Relaxed structures from a DFT study of interstitial H near the interface of amorphous HfO2 on amorphous In3GaZn2O8

They can include metastable forms and reference structures, such as a clean host or a free molecule. Learned potentials proposed many of the starting structures, and made any amorphous part.

A periodic cell (Ga10HHf40In30O160Zn20, charge +1), relaxed in r2SCAN:
261
Lattice="11 0 0 0 11 0 0 0 26.6804" pbc="T T T"
In 1.723 9.234 0.262
O 4.1 5.53 0.436
H 3.134 5.397 0.546
O 5.06 10.986 0.485
Ga 0.838 4.097 0.72
O 3.455 8.185 0.757
In 9.606 1.848 0.939
O 10.488 5.393 0.9
Zn 5.117 1.86 1.07
O 0.363 7.802 1.112
Zn 6.908 7.419 1.437
O 6.94 5.317 1.454
O 7.38 9.627 1.48
O 8.842 7.331 1.585
In 9.608 9.389 1.782
O 0.607 2.649 1.919
O 1.96 5.133 1.914
In 4.879 9.52 1.949
O 0.704 10.227 1.881
In 1.879 0.968 1.973
Zn 7.231 0.415 2.273
In 8.856 5.26 2.343
In 3.661 6.607 2.333
O 3.589 2.168 2.373
Ga 0.691 6.475 2.384
O 9.231 0.403 2.463
O 6.427 2.29 2.506
Zn 5.914 4.121 2.528
O 9.135 3.195 2.739
O 5.41 7.646 2.809
O 3.132 10.414 2.906
Zn 3.025 3.792 3.257
O 2.022 7.371 3.347
O 4.585 5.04 3.517
O 5.786 10.729 3.526
O 10.488 5.909 3.649
In 1.508 9.309 3.715
Zn 4.238 0.865 3.823
O 10.252 9.096 3.875
Zn 7.753 2.441 3.974
In 10.993 3.381 3.981
O 0.695 1.259 4.245
O 7.875 5.62 4.247
In 9.931 0.132 4.515
O 1.856 4.001 4.728
In 5.812 6.604 4.722
In 9.256 7.373 4.679
O 7.998 0.702 4.94
O 7.31 8.118 4.88
In 6.639 9.962 5.316
O 3.484 1.355 5.47
O 9.787 3.642 5.629
O 3.831 6.943 5.631
O 7.042 3.104 5.677
O 1.848 9.361 5.761
Ga 8.091 4.647 5.868
In 1.532 1.117 6.23
In 2.614 5.277 6.201
O 4.741 9.727 6.305
O 6.328 5.517 6.396
O 10.64 0.038 6.514
Ga 3.35 8.492 6.51
O 9.916 7.932 6.555
Ga 4.256 0.43 6.889
Zn 5.494 3.599 6.885
In 7.622 1.438 6.973
Zn 0.32 9.175 6.989
O 7.455 10.363 7.202
O 5.558 1.587 7.41
O 8.839 5.316 7.443
O 3.824 4.265 7.498
O 1.015 5.535 7.451
In 10.586 3.977 7.667
O 2.736 0.301 7.89
O 0.854 2.251 7.908
Ga 9.153 7.055 7.944
O 9.079 2.339 8.081
Zn 6.366 6.067 8.206
O 2.83 8.102 8.239
In 10.308 0.584 8.564
O 6.329 4.085 8.809
O 7.545 7.561 8.751
O 0.499 9.773 8.859
Zn 1.471 6.725 8.959
In 7.027 9.679 9.094
Zn 2.129 1.942 9.349
O 10.425 7.028 9.285
Zn 5.411 1.314 9.425
In 2.639 9.8 9.517
In 4.303 4.47 9.563
O 4.97 10.379 9.588
O 7.284 1.203 9.689
O 9.055 10.033 9.726
In 8.017 3.365 9.755
O 10.05 4.249 9.796
O 5.27 6.439 9.835
O 3.981 2.449 9.878
O 2.64 5.659 10.233
Ga 10.516 8.805 10.257
O 10.43 1.207 10.518
O 2.313 0.46 10.734
O 1.349 8.034 10.705
Ga 9.806 5.915 10.78
In 7.012 7.073 11.015
In 3.752 7.207 11.108
In 8.525 0.568 11.245
O 1.654 2.969 11.189
O 8.009 5.267 11.164
O 6.652 9.104 11.172
O 9.173 7.668 11.333
In 10.605 3.039 11.585
O 3.547 9.167 11.606
Ga 5.152 10.135 11.562
Zn 0.765 0.394 11.846
O 8.492 2.696 11.765
In 3.558 1.926 11.928
O 4.056 4.087 12.079
In 2.027 4.798 12.11
O 10.809 9.701 12.078
O 5.435 0.898 12.225
O 10.869 5.248 12.184
O 5.391 6.777 12.543
In 1.347 8.36 12.79
Zn 8.059 4.221 12.898
O 8.076 10.712 13.045
In 9.133 8.806 13.103
O 10.821 1.524 13.153
O 2.583 6.603 13.201
Ga 4.988 5.11 13.252
O 2.609 1.007 13.574
O 5.209 9.864 13.682
O 6.402 4.103 13.787
O 10.713 7.516 13.883
O 1.232 3.946 13.968
Zn 5.868 8.056 13.989
O 7.722 7.708 14.068
Hf 6.362 0.43 14.213
Zn 3.381 10.377 14.336
O 9.193 4.615 14.418
Hf 10.974 5.602 14.385
Zn 9.767 0.741 14.661
Hf 1.182 2.047 14.691
O 2.234 8.78 14.693
O 4.316 5.3 14.991
O 5.196 1.938 15.087
Hf 3.14 6.987 15.339
O 8.077 0.442 15.399
O 0.472 10.963 15.379
Zn 8.282 6.714 15.56
O 10.425 2.443 15.666
O 4.891 7.984 15.676
Hf 5.821 3.903 15.755
O 1.484 5.934 15.852
O 2.456 2.399 16.238
O 5.854 10.774 16.186
O 9.993 5.961 16.273
O 3.109 10.734 16.294
O 7.481 2.809 16.377
Hf 9.246 3.875 16.435
O 6.947 5.455 16.383
Hf 1.35 9.752 16.647
Hf 4.34 1.218 16.842
O 7.637 7.945 17.053
Hf 5.813 8.946 17.202
Hf 7.788 0.922 17.318
O 4.675 3.422 17.345
O 2.521 7.843 17.316
O 10.8 8.299 17.367
O 0.123 4.115 17.612
Hf 0.625 6.423 17.667
O 9.483 10.687 17.66
Hf 2.007 3.321 17.928
O 8.602 4.646 18.234
O 5.948 1.281 18.316
O 9.233 2.078 18.265
Hf 7.062 6.035 18.349
Hf 9.042 8.813 18.331
O 5.29 7.398 18.422
O 4.487 9.908 18.545
O 7.228 10.029 18.524
O 1.293 10.665 18.472
O 3.366 1.888 18.674
O 2.168 5.196 18.728
O 0.891 2.126 19.133
Hf 10.478 0.561 19.235
Hf 3.538 8.154 19.28
Hf 5.251 3.014 19.411
Hf 10.029 3.678 19.443
O 5.967 4.852 19.385
O 10.649 5.869 19.519
O 8.326 7.201 19.506
O 1.429 7.72 19.73
O 10.005 9.488 20
Hf 5.928 10.703 20.048
Hf 2.506 0.645 20.059
O 6.815 2.453 20.521
Hf 1.492 5.786 20.639
O 3.593 6.631 20.624
O 4.524 1.029 20.725
O 9.825 1.936 20.724
O 2.727 9.676 20.717
O 8.715 4.502 20.767
O 0.648 0.172 21.006
O 0.49 3.986 21.042
O 5.142 9.079 20.977
O 4.238 3.686 21.066
Hf 9.261 6.359 21.153
Hf 0.691 9.071 21.192
O 7.378 10.699 21.385
O 2.304 1.906 21.697
O 0.069 6.979 21.9
Hf 7.479 3.483 22.015
Hf 0.336 2.133 22.065
Hf 4.383 5.496 22.101
O 7.997 7.612 22.132
O 6.373 5.196 22.403
O 2.266 5.669 22.526
Hf 4.158 2.129 22.576
Hf 3.909 9.115 22.572
Hf 8.186 9.542 22.683
O 1.958 8.551 22.818
O 10.2 9.415 22.808
O 4.109 0.03 23.12
O 8.79 5.361 23.125
O 6.166 2.366 23.27
O 8.858 2.608 23.313
O 4.819 7.323 23.308
O 4.011 4.049 23.494
O 0.636 0.669 23.743
O 0.437 3.24 23.804
Hf 7.177 6.594 23.81
Hf 1.327 6.868 23.825
O 7.226 8.654 24.277
O 8.592 10.93 24.278
Hf 9.729 4.179 24.52
O 3.303 1.94 24.6
Hf 7.478 1.719 24.727
Hf 10.494 10.263 24.696
O 6.114 0.166 24.898
O 10.871 5.923 24.886
O 3.758 9.176 24.865
O 5.654 5.698 25.103
O 2.752 6.303 25.091
Hf 4.12 0.121 25.243
O 0.57 8.515 25.239
Hf 1.175 1.904 25.279
Hf 3.974 4.069 25.437
O 8.306 6.294 25.53
O 8.116 3.485 25.574
Hf 4.413 7.353 25.573
Hf 7.242 9.869 26.076
O 10.825 0.593 26.206
O 5.436 3 26.227
O 10.639 3.127 26.195
O 9.262 9.151 26.221
O 2.208 3.535 26.273
Zn 6.877 4.729 26.318
Hf 9.986 7.112 26.346
O 2.376 0.307 26.47
O 5.994 8.233 26.564
O 7.889 0.935 26.674

A periodic cell (Ga10HHf40In30O160Zn20, charge +1), relaxed in r2SCAN:
261
Lattice="11 0 0 0 11 0 0 0 26.6804" pbc="T T T"
H 1.548 6.756 0.148
In 1.874 9.258 0.073
O 4.352 5.716 0.327
O 5.075 10.994 0.515
O 0.971 7.309 0.718
Ga 0.841 4.015 0.76
O 3.556 8.249 0.751
In 9.589 1.866 0.934
O 10.516 5.35 0.973
Zn 5.026 1.87 1.105
O 7.062 5.382 1.428
Zn 6.984 7.451 1.447
O 7.409 9.624 1.486
O 9.055 7.394 1.562
O 0.702 9.934 1.74
In 9.567 9.486 1.783
O 0.561 2.523 1.896
In 1.818 0.846 1.972
O 1.989 4.929 2.006
In 4.857 9.498 1.976
In 3.704 6.479 2.129
Zn 7.189 0.438 2.229
O 3.528 2.082 2.409
Zn 5.976 4.157 2.429
In 8.914 5.252 2.387
Ga 0.782 6.296 2.425
O 9.229 0.442 2.489
O 6.441 2.307 2.473
O 9.145 3.186 2.773
O 5.42 7.598 2.768
O 3.066 10.364 2.932
Zn 3.071 3.725 3.318
O 2.098 7.287 3.255
O 4.623 4.992 3.461
O 5.763 10.723 3.517
O 10.514 5.96 3.688
In 1.501 9.181 3.706
Zn 4.186 0.813 3.838
O 10.261 9.106 3.875
Zn 7.726 2.426 3.975
In 0.009 3.276 3.99
O 0.705 1.168 4.222
O 7.902 5.628 4.246
In 9.912 0.106 4.558
In 5.783 6.583 4.677
In 9.25 7.394 4.696
O 1.858 3.896 4.783
O 7.296 8.119 4.83
O 7.979 0.689 4.948
In 6.623 9.951 5.313
O 3.487 1.331 5.494
O 9.802 3.62 5.625
O 3.826 6.899 5.644
O 7.051 3.096 5.688
O 1.835 9.263 5.751
Ga 8.097 4.641 5.859
In 1.54 1.12 6.235
In 2.604 5.241 6.209
O 4.731 9.7 6.304
O 6.333 5.523 6.37
O 10.659 0.032 6.529
Ga 3.351 8.449 6.521
O 9.895 7.953 6.57
Ga 4.256 0.399 6.911
Zn 5.501 3.592 6.88
In 7.614 1.424 6.988
Zn 0.335 9.159 7.006
O 7.446 10.346 7.199
O 5.553 1.571 7.414
O 8.849 5.309 7.429
O 3.831 4.246 7.501
O 1.01 5.527 7.453
In 10.587 3.965 7.665
O 2.726 0.269 7.892
O 0.861 2.244 7.913
Ga 9.15 7.044 7.949
O 9.085 2.325 8.08
Zn 6.351 6.064 8.184
O 2.837 8.083 8.255
In 10.312 0.575 8.573
O 6.336 4.082 8.798
O 7.541 7.544 8.751
O 0.499 9.76 8.87
Zn 1.472 6.71 8.964
In 7.028 9.662 9.094
O 10.426 7.017 9.285
Zn 5.414 1.305 9.432
Zn 2.126 1.934 9.36
In 2.638 9.785 9.528
In 4.31 4.458 9.564
O 4.975 10.37 9.585
O 7.288 1.202 9.685
O 9.052 10.026 9.727
In 8.019 3.36 9.754
O 10.05 4.239 9.795
O 5.269 6.428 9.829
O 3.982 2.438 9.881
O 2.642 5.643 10.232
Ga 10.514 8.794 10.261
O 10.431 1.199 10.524
O 2.314 0.451 10.738
O 1.351 8.019 10.709
Ga 9.807 5.904 10.781
In 7.01 7.059 11.011
In 3.75 7.195 11.105
In 8.522 0.561 11.247
O 1.653 2.959 11.191
O 8.009 5.256 11.164
O 6.654 9.091 11.171
O 9.173 7.659 11.33
In 10.604 3.031 11.592
O 3.552 9.157 11.602
Ga 5.156 10.125 11.564
O 8.491 2.688 11.767
Zn 0.767 0.386 11.852
In 3.561 1.918 11.931
O 4.059 4.077 12.081
In 2.03 4.789 12.111
O 10.809 9.692 12.077
O 5.439 0.89 12.221
O 10.87 5.238 12.183
O 5.389 6.768 12.54
In 1.348 8.351 12.792
Zn 8.058 4.213 12.902
O 8.074 10.702 13.045
In 9.132 8.797 13.101
O 10.82 1.513 13.157
O 2.584 6.594 13.199
Ga 4.988 5.104 13.255
O 2.611 0.998 13.573
O 5.213 9.859 13.681
O 6.402 4.099 13.792
O 10.713 7.508 13.88
O 1.234 3.936 13.966
Zn 5.87 8.049 13.986
O 7.722 7.694 14.06
Hf 6.364 0.428 14.214
Zn 3.385 10.37 14.336
O 9.199 4.604 14.417
Hf 10.978 5.595 14.385
Zn 9.774 0.73 14.674
Hf 1.184 2.038 14.691
O 2.24 8.775 14.688
O 4.318 5.298 14.994
O 5.198 1.938 15.088
Hf 3.143 6.987 15.344
O 8.078 0.448 15.398
O 0.479 10.954 15.382
Zn 8.289 6.715 15.56
O 10.432 2.438 15.67
O 4.897 7.982 15.675
Hf 5.819 3.903 15.762
O 1.491 5.923 15.849
O 2.462 2.388 16.235
O 5.857 10.777 16.186
O 9.999 5.962 16.267
O 3.117 10.73 16.292
O 7.482 2.812 16.381
Hf 9.252 3.873 16.433
O 6.949 5.458 16.38
Hf 1.363 9.748 16.657
Hf 4.339 1.22 16.842
O 7.638 7.954 17.041
Hf 5.813 8.948 17.2
Hf 7.786 0.927 17.319
O 4.664 3.421 17.346
O 2.52 7.836 17.308
O 10.806 8.302 17.369
O 0.135 4.122 17.605
Hf 0.643 6.431 17.663
O 9.482 10.695 17.655
Hf 2.016 3.328 17.916
O 8.617 4.652 18.228
O 5.941 1.287 18.322
O 9.239 2.086 18.256
Hf 7.068 6.031 18.343
Hf 9.041 8.819 18.321
O 5.301 7.397 18.427
O 4.487 9.909 18.537
O 7.226 10.036 18.522
O 1.293 10.675 18.472
O 3.364 1.897 18.68
O 2.187 5.194 18.732
O 0.894 2.141 19.128
Hf 10.483 0.57 19.225
Hf 3.575 8.15 19.322
Hf 5.235 3.013 19.431
Hf 10.043 3.683 19.434
O 5.973 4.834 19.361
O 10.672 5.878 19.514
O 8.342 7.199 19.483
O 1.461 7.722 19.734
O 10.005 9.493 19.994
Hf 5.91 10.716 20.036
Hf 2.506 0.667 20.073
O 6.818 2.453 20.512
Hf 1.518 5.788 20.642
O 4.519 1.046 20.736
O 9.826 1.946 20.714
O 3.609 6.617 20.666
O 2.725 9.698 20.723
O 8.724 4.508 20.756
O 5.114 9.066 20.942
O 0.646 0.187 21.001
O 0.496 3.998 21.04
O 4.274 3.704 21.136
Hf 9.286 6.363 21.127
Hf 0.698 9.084 21.181
O 7.356 10.706 21.373
O 2.306 1.925 21.707
O 0.087 6.989 21.892
Hf 7.474 3.498 21.993
Hf 0.33 2.149 22.062
O 8.018 7.631 22.082
Hf 4.39 5.502 22.189
O 6.401 5.232 22.372
Hf 4.144 2.159 22.635
O 2.261 5.652 22.551
Hf 3.902 9.137 22.565
Hf 8.204 9.55 22.642
O 1.956 8.572 22.816
O 10.213 9.43 22.784
O 4.183 0.022 23.13
O 8.839 5.388 23.104
O 6.175 2.379 23.272
O 8.866 2.627 23.294
O 4.776 7.381 23.319
O 4.027 4.077 23.618
O 0.618 0.679 23.722
O 0.424 3.251 23.804
Hf 7.247 6.605 23.782
Hf 1.328 6.879 23.805
O 7.27 8.668 24.248
O 8.595 10.938 24.257
Hf 9.727 4.201 24.53
O 3.225 1.863 24.557
Hf 7.506 1.729 24.691
Hf 10.492 10.28 24.675
O 6.13 0.191 24.913
O 10.922 5.907 24.908
O 3.669 9.218 24.945
O 5.766 5.777 25
O 2.735 6.369 25.138
O 0.55 8.536 25.198
Hf 4.138 0.15 25.254
Hf 1.171 1.906 25.261
O 8.067 3.51 25.542
O 8.403 6.298 25.5
Hf 3.885 4.282 25.591
Hf 4.504 7.37 25.601
Hf 7.271 9.887 26.05
O 10.834 0.589 26.198
O 10.606 3.135 26.193
O 9.288 9.15 26.213
O 5.315 3.119 26.348
O 2.174 3.516 26.268
Zn 6.779 4.709 26.318
Hf 9.988 7.121 26.329
O 2.39 0.355 26.516
O 6.093 8.255 26.532
O 7.91 0.941 26.664

A periodic cell (Ga10HHf40In30O160Zn20, charge +1), relaxed in r2SCAN:
261
Lattice="11 0 0 0 11 0 0 0 26.6804" pbc="T T T"
O 5.87 8.296 0.004
In 1.463 9.51 0.167
O 4.184 5.776 0.375
O 5.107 10.935 0.514
O 3.218 8.402 0.644
Ga 0.809 4.031 0.745
O 10.518 5.411 0.853
In 9.642 1.757 0.958
Zn 5.1 1.797 1.124
O 0.245 7.915 1.094
Zn 6.816 7.22 1.369
H 2.792 7.941 1.413
O 6.965 5.177 1.453
O 8.76 7.27 1.538
O 7.42 9.611 1.477
In 9.564 9.317 1.811
O 0.563 2.541 1.876
In 4.909 9.359 1.923
O 0.708 10.287 1.99
In 1.945 0.981 2.095
O 1.791 4.954 2.087
Ga 0.693 6.477 2.244
Zn 7.246 0.327 2.347
In 8.893 5.252 2.325
In 3.671 5.953 2.348
O 9.244 0.358 2.49
O 3.681 2.06 2.544
O 6.504 2.14 2.551
Zn 6.045 3.964 2.571
O 5.282 7.386 2.737
O 9.198 3.204 2.756
O 2.211 7.397 2.891
O 3.191 10.293 2.925
O 5.856 10.515 3.543
O 10.56 5.971 3.619
O 4.716 4.723 3.723
In 1.554 9.188 3.666
Zn 4.325 0.588 3.86
In 0.126 3.494 3.918
O 10.282 9.063 3.881
Zn 7.88 2.397 3.989
Zn 3.479 3.195 4.124
O 0.785 1.323 4.239
O 7.931 5.605 4.232
In 10.043 0.133 4.492
In 5.833 6.558 4.689
In 9.288 7.354 4.696
O 7.322 8.069 4.851
O 8.082 0.656 4.962
O 1.921 3.847 5.01
O 3.601 1.497 5.388
In 6.718 9.909 5.364
O 9.895 3.702 5.598
O 3.852 6.929 5.616
O 7.125 3.094 5.673
O 1.844 9.173 5.7
Ga 8.162 4.641 5.845
In 1.565 1.357 6.219
O 4.732 9.79 6.24
In 2.653 5.327 6.325
O 6.367 5.512 6.392
O 10.748 0.107 6.497
Ga 3.392 8.496 6.497
O 9.905 8.002 6.56
Ga 4.295 0.49 6.862
Zn 5.581 3.634 6.916
In 7.672 1.428 6.969
Zn 0.359 9.219 6.964
O 7.478 10.361 7.233
O 5.605 1.613 7.408
O 8.874 5.358 7.417
O 3.88 4.252 7.538
O 1.024 5.618 7.496
In 10.61 4.037 7.667
O 2.736 0.354 7.774
Ga 9.164 7.1 7.943
O 0.891 2.341 7.95
O 9.121 2.356 8.066
Zn 6.399 6.087 8.2
O 2.9 8.136 8.242
In 10.368 0.611 8.557
O 6.375 4.103 8.822
O 7.556 7.588 8.751
O 0.541 9.792 8.844
Zn 1.487 6.787 9.006
In 7.055 9.706 9.128
O 10.421 7.059 9.291
Zn 5.448 1.341 9.432
Zn 2.135 2.03 9.394
In 2.685 9.86 9.472
In 4.355 4.488 9.607
O 4.972 10.414 9.572
O 7.321 1.196 9.685
O 9.096 10.055 9.726
In 8.059 3.369 9.751
O 10.068 4.275 9.796
O 5.3 6.455 9.835
O 4.014 2.466 9.889
O 2.672 5.68 10.236
Ga 10.539 8.829 10.256
O 10.467 1.241 10.508
O 2.329 0.498 10.697
O 1.348 8.036 10.701
Ga 9.812 5.94 10.783
In 7.029 7.091 11.03
In 3.775 7.238 11.099
O 1.674 2.998 11.201
O 8.022 5.281 11.166
O 6.644 9.123 11.168
In 8.576 0.585 11.254
O 9.173 7.693 11.34
In 10.622 3.067 11.604
O 3.544 9.198 11.578
Ga 5.15 10.16 11.564
Zn 0.801 0.411 11.848
O 8.509 2.71 11.759
In 3.579 1.951 11.94
O 4.075 4.111 12.074
In 2.043 4.831 12.116
O 10.829 9.722 12.073
O 5.447 0.921 12.217
O 10.881 5.269 12.178
O 5.4 6.801 12.541
In 1.353 8.368 12.786
Zn 8.05 4.23 12.894
O 8.087 10.722 13.039
O 10.813 1.526 13.141
In 9.148 8.823 13.113
O 2.601 6.625 13.192
Ga 4.994 5.14 13.259
O 2.59 1.002 13.543
O 5.205 9.884 13.669
O 6.397 4.115 13.787
O 10.719 7.527 13.877
O 1.223 3.949 13.953
Zn 5.874 8.081 13.992
O 7.725 7.716 14.056
Hf 6.358 0.449 14.216
Zn 3.376 10.388 14.336
O 9.193 4.611 14.405
Hf 10.967 5.609 14.383
Zn 9.764 0.737 14.665
Hf 1.17 2.049 14.685
O 2.236 8.79 14.683
O 4.306 5.314 14.989
O 5.177 1.947 15.074
Hf 3.132 7.005 15.349
O 8.066 0.455 15.392
O 0.468 10.962 15.368
Zn 8.266 6.724 15.56
O 10.419 2.446 15.653
O 4.886 8 15.666
Hf 5.802 3.912 15.758
O 1.475 5.935 15.841
O 2.446 2.401 16.223
O 5.845 10.79 16.181
O 9.979 5.971 16.259
O 3.1 10.744 16.286
O 7.462 2.817 16.363
Hf 9.233 3.877 16.423
O 6.926 5.468 16.375
Hf 1.346 9.755 16.653
Hf 4.323 1.232 16.841
O 7.615 7.956 17.04
Hf 5.792 8.956 17.203
Hf 7.763 0.931 17.315
O 4.652 3.422 17.339
O 2.503 7.849 17.3
O 10.786 8.308 17.355
O 0.108 4.125 17.593
O 9.455 10.698 17.643
Hf 0.618 6.436 17.658
Hf 1.988 3.329 17.911
O 9.217 2.094 18.234
O 8.589 4.659 18.212
O 5.92 1.292 18.319
Hf 7.043 6.037 18.345
Hf 9.021 8.823 18.313
O 5.277 7.403 18.421
O 4.466 9.912 18.535
O 7.203 10.041 18.519
O 1.272 10.682 18.461
O 3.339 1.899 18.672
O 2.157 5.195 18.719
O 0.87 2.143 19.12
Hf 10.459 0.573 19.216
Hf 3.553 8.152 19.331
Hf 5.213 3.018 19.434
Hf 10.009 3.689 19.426
O 5.943 4.843 19.359
O 10.636 5.881 19.501
O 8.309 7.211 19.494
O 1.432 7.723 19.72
O 9.995 9.497 19.966
Hf 5.874 10.713 20.031
Hf 2.477 0.672 20.072
O 6.793 2.464 20.511
Hf 1.478 5.783 20.629
O 4.49 1.046 20.726
O 9.793 1.946 20.691
O 8.679 4.515 20.735
O 3.574 6.609 20.656
O 2.693 9.699 20.718
O 5.08 9.057 20.939
O 0.611 0.184 20.995
O 0.45 3.997 21.031
O 4.229 3.693 21.125
Hf 9.241 6.36 21.139
Hf 0.665 9.077 21.164
O 7.316 10.682 21.374
O 2.267 1.918 21.709
O 0.053 6.982 21.879
Hf 7.456 3.498 22.004
Hf 0.284 2.145 22.062
O 7.949 7.591 22.116
Hf 4.331 5.481 22.189
O 6.339 5.192 22.407
O 2.21 5.632 22.528
Hf 4.116 2.146 22.634
Hf 3.873 9.13 22.576
O 10.123 9.382 22.744
Hf 8.096 9.512 22.667
O 1.916 8.569 22.812
O 4.163 0.026 23.112
O 8.776 5.342 23.102
O 6.158 2.364 23.258
O 8.881 2.596 23.26
O 4.744 7.34 23.304
O 3.994 4.052 23.628
O 0.539 0.671 23.711
O 0.42 3.242 23.806
Hf 7.163 6.573 23.808
Hf 1.286 6.869 23.798
O 8.551 10.912 24.209
O 7.135 8.646 24.296
O 3.176 1.828 24.534
Hf 9.709 4.168 24.514
Hf 10.422 10.228 24.606
Hf 7.508 1.696 24.659
O 6.099 0.214 24.923
O 10.841 5.916 24.857
O 3.718 9.208 24.862
O 2.728 6.301 25.048
O 5.672 5.774 25.069
O 0.5 8.5 25.182
Hf 4.112 0.125 25.258
Hf 1.169 1.863 25.262
O 8.019 3.498 25.477
O 8.288 6.298 25.51
Hf 3.83 4.304 25.599
Hf 4.384 7.365 25.571
Hf 7.203 9.892 26.106
O 10.911 0.418 26.206
O 10.565 3.042 26.184
O 9.203 9.14 26.171
O 2.125 3.519 26.254
Zn 6.715 4.617 26.309
Hf 9.935 7.121 26.293
O 5.223 3.13 26.422
O 2.429 0.421 26.556
O 7.952 0.924 26.608
